Relaxed structures: Pnma Nb2C(201) on Pm-3m TiTc(100)

1 cell of Nb2C(201) on 5 of TiTc(100), with [010] along [010]; the film is strained by +4.5% and +0.0% in the plane and −1.4% along its normal. The learned potential PET-MAD placed the film on the substrate, for up to three pairs of terminations. DFT then relaxed up to 6 Å on each side of the interface, with the rest of the substrate held and the rest of the film rigid, and the same atoms of each slab alone.

The interface (16 C, 32 Nb, 20 Tc and 20 Ti atoms), relaxed in r2SCAN+rVV10:
88
Lattice="3.088 0 0 0 15.4402 0 0 0 38.4" pbc="T T F"
Ti 0.009 3.086 6.685
Ti 0.009 6.174 6.685
Ti 0.009 9.262 6.685
Ti 0.009 12.35 6.685
Ti 0.009 15.438 6.685
Tc 1.55 1.543 7.971
Tc 1.55 4.631 7.971
Tc 1.55 7.719 7.971
Tc 1.55 10.807 7.971
Tc 1.55 13.895 7.971
Ti 0.004 0.001 9.608
Ti 0.004 3.089 9.608
Ti 0.004 6.177 9.608
Ti 0.004 9.265 9.608
Ti 0.004 12.353 9.608
Tc 1.547 1.544 11.1
Tc 1.547 4.632 11.1
Tc 1.547 7.72 11.1
Tc 1.547 10.808 11.1
Tc 1.547 13.896 11.1
Ti 0.002 9.242 12.623
Ti 0.003 12.363 12.622
Ti 0.002 0.031 12.652
Ti 0.003 3.092 12.719
Ti 0.003 6.147 12.665
Tc 1.548 10.77 14.132
Tc 1.548 7.682 14.185
Tc 1.547 13.903 14.162
Tc 1.547 1.576 14.277
Tc 1.548 4.618 14.29
Ti 0.004 9.248 15.617
Ti 0.004 12.239 15.61
Ti 0.004 0.054 15.708
Ti 0.004 6.165 15.744
Ti 0.004 3.126 15.915
Tc 1.548 13.642 17.038
Tc 1.549 7.919 17.251
Tc 1.549 10.623 17.314
Tc 1.548 1.554 17.462
Tc 1.549 4.887 17.487
C 0.005 9.299 18.193
Nb 0.004 15.054 18.738
Nb 0.005 6.811 18.897
Nb 0.005 3.403 19.069
Nb 0.004 11.889 19.071
C 1.549 13.437 19.061
Nb 1.549 9.221 20.012
Nb 1.549 1.357 20.587
C 1.549 3.514 20.723
C 0.004 15.252 20.843
Nb 1.549 5.638 20.962
Nb 1.548 13.736 21.109
Nb 0.005 11.064 22.093
Nb 0.005 3.393 22.244
C 1.549 9.524 22.352
C 0.006 5.625 22.503
Nb 0.005 7.996 22.603
Nb 0.004 0.356 22.886
Nb 1.549 13.203 23.925
Nb 1.55 5.424 24.017
C 1.547 0.078 24.279
C 0.005 11.658 24.252
Nb 1.547 2.355 24.641
Nb 1.548 10.148 24.639
Nb 0.004 7.524 25.786
Nb 0.005 15.324 25.782
C 0.005 2.165 26.144
C 1.549 6.021 26.171
Nb 0.003 12.251 26.405
Nb 0.005 4.475 26.493
Nb 1.549 9.714 27.553
Nb 1.551 1.935 27.654
C 0.004 8.156 27.854
C 1.547 12.018 27.893
Nb 1.55 6.652 28.255
Nb 1.549 14.284 28.298
Nb 0.002 4.068 29.365
Nb 0.005 11.806 29.418
C 1.546 2.554 29.78
C 0.007 14.073 29.791
Nb 0.003 8.735 30.002
Nb 0.006 0.971 30.118
Nb 1.549 6.322 31.151
Nb 1.554 13.796 31.203
C 1.546 8.637 31.391
C 0.002 4.868 31.53
Nb 1.541 10.692 31.637
Nb 1.549 3.354 31.728

The strained slab of Pnma Nb2C(201) alone (16 C and 32 Nb atoms), relaxed in r2SCAN+rVV10:
48
Lattice="3.088 0 0 0 15.4402 0 0 0 26.88" pbc="T T F"
Nb 0.004 6.957 6.926
Nb 0.005 14.341 6.914
C 1.549 12.831 7.123
C 0.005 8.988 7.211
Nb 0.007 3.815 7.41
Nb 0.005 11.354 7.534
Nb 1.55 1.247 8.477
Nb 1.55 8.891 8.601
C 1.551 3.556 8.818
C 0.005 15.095 8.859
Nb 1.552 5.831 9.23
Nb 1.549 13.564 9.309
Nb 0.007 3.356 10.34
Nb 0.006 10.986 10.399
C 0.008 5.619 10.74
C 1.55 9.462 10.779
Nb 0.005 0.269 10.986
Nb 0.007 7.931 11.097
Nb 1.552 5.387 12.242
Nb 1.551 13.165 12.151
C 1.549 0.041 12.504
C 0.006 11.62 12.477
Nb 1.549 2.317 12.866
Nb 1.55 10.111 12.864
Nb 0.005 7.486 14.011
Nb 0.007 15.287 14.007
C 0.007 2.128 14.369
C 1.551 5.984 14.396
Nb 0.005 12.214 14.63
Nb 0.007 4.437 14.718
Nb 1.551 9.677 15.778
Nb 1.553 1.898 15.879
C 0.006 8.119 16.079
C 1.549 11.981 16.119
Nb 1.551 6.615 16.48
Nb 1.55 14.246 16.523
Nb 0.004 4.031 17.59
Nb 0.007 11.768 17.643
C 1.548 2.517 18.005
C 0.008 14.036 18.017
Nb 0.005 8.698 18.227
Nb 0.007 0.933 18.343
Nb 1.551 6.285 19.376
Nb 1.556 13.759 19.428
C 1.548 8.599 19.616
C 0.004 4.831 19.756
Nb 1.543 10.655 19.862
Nb 1.55 3.316 19.953

The interface (16 C, 32 Nb, 20 Tc and 20 Ti atoms), relaxed in r2SCAN+rVV10:
88
Lattice="3.088 0 0 0 15.4402 0 0 0 38.4" pbc="T T F"
Ti 0.009 3.086 6.695
Ti 0.009 6.174 6.695
Ti 0.009 9.262 6.695
Ti 0.009 12.35 6.695
Ti 0.009 15.438 6.695
Tc 1.55 1.543 7.981
Tc 1.55 4.631 7.981
Tc 1.55 7.719 7.981
Tc 1.55 10.807 7.981
Tc 1.55 13.895 7.981
Ti 0.004 0.001 9.618
Ti 0.004 3.089 9.618
Ti 0.004 6.177 9.618
Ti 0.004 9.265 9.618
Ti 0.004 12.353 9.618
Tc 1.547 1.544 11.11
Tc 1.547 4.632 11.11
Tc 1.547 7.72 11.11
Tc 1.547 10.808 11.11
Tc 1.547 13.896 11.11
Ti 0.002 0.017 12.637
Ti 0.002 12.343 12.628
Ti 0.002 3.109 12.677
Ti 0.002 6.18 12.684
Ti 0.002 9.244 12.706
Tc 1.546 13.918 14.15
Tc 1.546 1.575 14.2
Tc 1.546 10.79 14.198
Tc 1.546 4.634 14.267
Tc 1.546 7.709 14.28
Ti 0.001 0.047 15.623
Ti 0.001 12.385 15.618
Ti 0.001 3.071 15.771
Ti 0.001 6.171 15.761
Ti 0.001 9.233 15.832
Tc 1.545 10.976 17.16
Tc 1.545 14.099 17.195
Tc 1.545 1.343 17.359
Tc 1.545 4.38 17.395
Tc 1.545 7.756 17.469
C 0.001 15.409 18.241
Nb 0 5.895 18.717
Nb 0.001 12.855 18.785
C 1.545 11.238 19.139
Nb 0 2.535 19.181
Nb 0.001 9.674 19.19
Nb 1.544 15.347 20.073
Nb 1.544 7.464 20.603
C 1.544 2.09 20.703
C 0 5.949 20.919
Nb 1.544 4.411 21.051
Nb 1.544 11.932 21.094
Nb 0 1.799 22.194
Nb 0 9.582 22.277
C 1.544 8.029 22.617
C 0 11.879 22.587
Nb 0 14.166 22.823
Nb 3.088 6.491 22.985
Nb 1.543 3.902 24.056
Nb 1.545 11.703 24.051
C 0 2.4 24.441
C 1.545 13.984 24.414
Nb 1.543 8.629 24.675
Nb 1.545 0.853 24.763
Nb 0.001 6.098 25.821
Nb 0.002 13.76 25.912
C 1.544 4.553 26.148
C 3.087 8.414 26.174
Nb 0 3.044 26.534
Nb 3.087 10.69 26.536
Nb 1.545 0.426 27.715
Nb 1.545 8.209 27.663
C 1.543 10.472 27.989
C 0 14.351 28.108
Nb 1.544 5.124 28.283
Nb 1.546 12.766 28.403
Nb 0.001 2.62 29.513
Nb 0.001 10.224 29.471
C 1.544 1.013 29.778
C 3.087 4.947 29.798
Nb 3.087 7.199 30.116
Nb 0.001 14.92 30.185
Nb 1.542 4.835 31.217
Nb 1.544 12.208 31.214
C 1.542 7.037 31.496
Nb 1.556 1.893 31.712
Nb 1.546 9.25 31.742
C 3.087 10.805 31.71

The strained slab of Pnma Nb2C(201) alone (16 C and 32 Nb atoms), relaxed in r2SCAN+rVV10:
48
Lattice="3.088 0 0 0 15.4402 0 0 0 25.92" pbc="T T F"
Nb 0.002 13.155 6.383
Nb 0.277 5.155 6.486
C 1.553 11.607 6.494
C 3.086 15.321 6.705
Nb 3.05 2.088 6.999
Nb 0.014 10.187 7.024
Nb 1.573 7.383 8.053
Nb 1.532 15.188 8.095
C 1.516 1.997 8.444
C 0.017 5.878 8.464
Nb 1.545 12.198 8.742
Nb 1.518 4.326 8.798
Nb 3.087 9.632 9.797
Nb 3.072 1.79 9.954
C 1.547 8.061 10.135
C 0 11.939 10.238
Nb 3.087 6.531 10.534
Nb 3.086 14.186 10.594
Nb 1.541 3.912 11.719
Nb 1.542 11.713 11.714
C 3.086 2.41 12.104
C 1.543 13.994 12.077
Nb 1.541 8.639 12.338
Nb 1.543 0.863 12.426
Nb 3.087 6.108 13.484
Nb 0 13.77 13.575
C 1.542 4.563 13.811
C 3.085 8.424 13.838
Nb 3.086 3.054 14.197
Nb 3.085 10.7 14.199
Nb 1.543 8.219 15.327
Nb 1.543 0.436 15.378
C 1.541 10.482 15.652
C 3.086 14.361 15.771
Nb 1.542 5.134 15.946
Nb 1.544 12.776 16.067
Nb 3.087 10.234 17.134
Nb 3.087 2.631 17.177
C 1.542 1.023 17.442
C 3.085 4.957 17.462
Nb 3.084 7.209 17.78
Nb 3.087 14.93 17.849
Nb 1.54 4.845 18.88
Nb 1.542 12.218 18.877
C 1.54 7.047 19.159
Nb 1.554 1.903 19.375
Nb 1.544 9.26 19.405
C 3.084 10.815 19.373

The interface (16 C, 32 Nb, 20 Tc and 20 Ti atoms), relaxed in r2SCAN+rVV10:
88
Lattice="3.088 0 0 0 15.4402 0 0 0 40.32" pbc="T T F"
Ti 0.009 3.086 6.942
Ti 0.009 6.174 6.942
Ti 0.009 9.262 6.942
Ti 0.009 12.35 6.942
Ti 0.009 15.438 6.942
Tc 1.55 1.543 8.229
Tc 1.55 4.631 8.229
Tc 1.55 7.719 8.229
Tc 1.55 10.807 8.229
Tc 1.55 13.895 8.229
Ti 0.004 0.001 9.866
Ti 0.004 3.089 9.866
Ti 0.004 6.177 9.866
Ti 0.004 9.265 9.866
Ti 0.004 12.353 9.866
Tc 1.547 1.544 11.358
Tc 1.547 4.632 11.358
Tc 1.547 7.72 11.358
Tc 1.547 10.808 11.358
Tc 1.547 13.896 11.358
Ti 3.068 3.118 12.82
Ti 0.062 0.087 12.878
Ti 0.04 9.224 12.853
Ti 0.035 12.423 12.875
Ti 2.988 6.045 12.979
Tc 1.725 1.838 14.447
Tc 1.401 7.39 14.421
Tc 1.657 10.908 14.427
Tc 1.629 14.189 14.453
Tc 1.202 4.268 14.857
Ti 2.873 8.764 15.757
Ti 0.052 12.932 15.886
Ti 0.304 0.5 16.003
Ti 2.779 5.839 16.263
Tc 1.098 10.569 16.719
Ti 2.228 2.839 17.175
Tc 1.354 7.631 17.502
Tc 1.852 15.078 17.819
Tc 0.962 4.641 18.214
Nb 1.82 12.233 18.257
Tc 0.42 1.54 19.025
Nb 3.079 9.628 19.032
C 1.488 8.1 19.497
Nb 3.005 6.531 19.641
C 0.263 11.841 19.659
Nb 0.274 14.132 19.843
Nb 1.876 3.798 20.655
C 0.339 2.297 21.084
Nb 1.795 11.651 21.097
C 1.818 13.942 21.346
Nb 1.872 0.816 21.451
Nb 1.718 8.571 21.539
Nb 0.258 6.014 22.582
Nb 0.269 13.715 22.79
C 1.819 4.47 22.869
C 0.21 8.324 23.038
Nb 0.287 2.964 23.239
Nb 0.233 10.573 23.411
Nb 1.776 0.333 24.517
Nb 1.778 8.133 24.513
C 1.778 10.414 24.875
C 0.233 14.27 24.902
Nb 1.776 5.06 25.137
Nb 1.778 12.724 25.225
Nb 0.234 2.528 26.282
Nb 0.235 10.191 26.374
C 1.777 0.984 26.609
C 0.232 4.845 26.636
Nb 0.232 7.121 26.998
Nb 0.233 14.915 26.996
Nb 1.777 4.658 28.119
Nb 1.778 12.328 28.117
C 1.776 6.912 28.457
C 0.234 10.8 28.505
Nb 1.781 1.52 28.77
Nb 1.779 9.213 28.84
Nb 0.234 6.686 29.931
Nb 0.24 14.418 30.033
C 0.237 1.356 30.262
C 1.781 12.93 30.355
Nb 0.239 3.623 30.539
Nb 0.237 11.41 30.534
Nb 1.784 1.357 31.723
Nb 1.779 8.708 31.655
C 1.783 3.537 32.025
C 0.233 7.351 32.146
Nb 1.779 5.776 32.26
Nb 0.24 3.372 33.437

The strained slab of Pnma Nb2C(201) alone (16 C and 32 Nb atoms), relaxed in r2SCAN+rVV10:
48
Lattice="3.088 0 0 0 15.4402 0 0 0 28.8" pbc="T T F"
Nb 1.791 11.866 6.675
Nb 0.247 9.449 7.802
C 1.791 7.902 7.953
C 0.247 11.711 8.076
Nb 0.247 13.911 8.416
Nb 0.247 6.502 8.485
Nb 1.79 3.799 9.601
Nb 1.791 11.575 9.578
C 0.246 2.284 9.746
C 1.79 13.867 9.864
Nb 1.79 0.805 10.126
Nb 1.79 8.539 10.195
Nb 0.246 6.013 11.277
Nb 0.246 13.662 11.369
C 1.79 4.447 11.627
C 0.247 8.32 11.687
Nb 0.246 2.905 12.018
Nb 0.247 10.568 12.034
Nb 1.789 0.303 13.16
Nb 1.791 8.103 13.155
C 1.791 10.384 13.518
C 0.246 14.24 13.545
Nb 1.789 5.03 13.779
Nb 1.791 12.694 13.867
Nb 0.247 2.498 14.925
Nb 0.248 10.161 15.016
C 1.79 0.954 15.252
C 0.245 4.815 15.278
Nb 0.245 7.091 15.64
Nb 0.246 14.884 15.638
Nb 1.79 4.628 16.761
Nb 1.791 12.298 16.76
C 1.789 6.881 17.099
C 0.247 10.77 17.147
Nb 1.794 1.49 17.412
Nb 1.792 9.183 17.482
Nb 0.247 6.656 18.573
Nb 0.253 14.388 18.676
C 0.25 1.326 18.904
C 1.794 12.9 18.997
Nb 0.252 3.594 19.182
Nb 0.25 11.38 19.176
Nb 1.792 8.678 20.298
Nb 1.797 1.327 20.366
C 1.796 3.507 20.667
C 0.246 7.321 20.788
Nb 1.792 5.746 20.902
Nb 0.254 3.342 22.079
